Relaxed structures: P63/mmc V2GaC(0001) on Fm-3m Ag(111)

1 cell of V2GaC(0001) on 1 of Ag(111), with [1-210] along [10-1]; the film is strained by −0.9% and −0.9% in the plane and +0.7% along its normal. The learned potential PET-MAD placed the film on the substrate, for up to three pairs of terminations. DFT then relaxed up to 6 Å on each side of the interface, with the rest of the substrate held and the rest of the film rigid, and the same atoms of each slab alone.

The interface (5 Ag, 2 C, 2 Ga and 4 V atoms), relaxed in r2SCAN+rVV10:
13
Lattice="2.8869 0 0 -1.4434 2.5001 0 0 0 35.84" pbc="T T F"
Ag 0.001 1.666 6.695
Ag 1.445 2.496 9.054
Ag 1.443 0.833 11.403
Ag -0.002 1.661 13.746
Ag 1.441 2.484 16.114
V 1.423 0.825 18.414
C -0.016 1.655 19.481
V 1.429 2.488 20.6
Ga 1.423 0.823 22.711
V 1.423 2.49 24.8
C -0.021 1.656 25.914
V 1.424 0.824 27.026
Ga 1.42 2.492 29.122

The strained slab of P63/mmc V2GaC(0001) alone (2 C, 2 Ga and 4 V atoms), relaxed in r2SCAN+rVV10:
8
Lattice="2.8869 0 0 -1.4434 2.5001 0 0 0 24" pbc="T T F"
V 1.426 0.819 6.66
C -0.014 1.651 7.692
V 1.428 2.485 8.829
Ga 1.426 0.819 10.942
V 1.426 2.485 13.03
C -0.018 1.652 14.144
V 1.427 0.819 15.255
Ga 1.423 2.487 17.352

The interface (5 Ag, 2 C, 2 Ga and 4 V atoms), relaxed in r2SCAN+rVV10:
13
Lattice="2.8869 0 0 -1.4434 2.5001 0 0 0 35.84" pbc="T T F"
Ag 0.001 1.666 6.774
Ag 1.445 2.496 9.133
Ag 1.443 0.833 11.482
Ag 0.006 1.664 13.821
Ag -1.431 2.486 16.193
Ga 0.009 1.652 18.383
V -1.434 2.485 20.467
C 1.454 0.817 21.569
V 0.009 1.651 22.68
Ga -1.432 2.483 24.771
V 0.012 1.649 26.877
C 1.455 0.817 27.991
V 1.453 2.482 29.048

The strained slab of P63/mmc V2GaC(0001) alone (2 C, 2 Ga and 4 V atoms), relaxed in r2SCAN+rVV10:
8
Lattice="2.8869 0 0 -1.4434 2.5001 0 0 0 24" pbc="T T F"
Ga 0.012 1.651 6.653
V 1.452 2.484 8.764
C 1.454 0.817 9.876
V 0.01 1.65 10.984
Ga 1.454 2.482 13.073
V 0.011 1.648 15.18
C 1.454 0.816 16.294
V 1.452 2.481 17.35
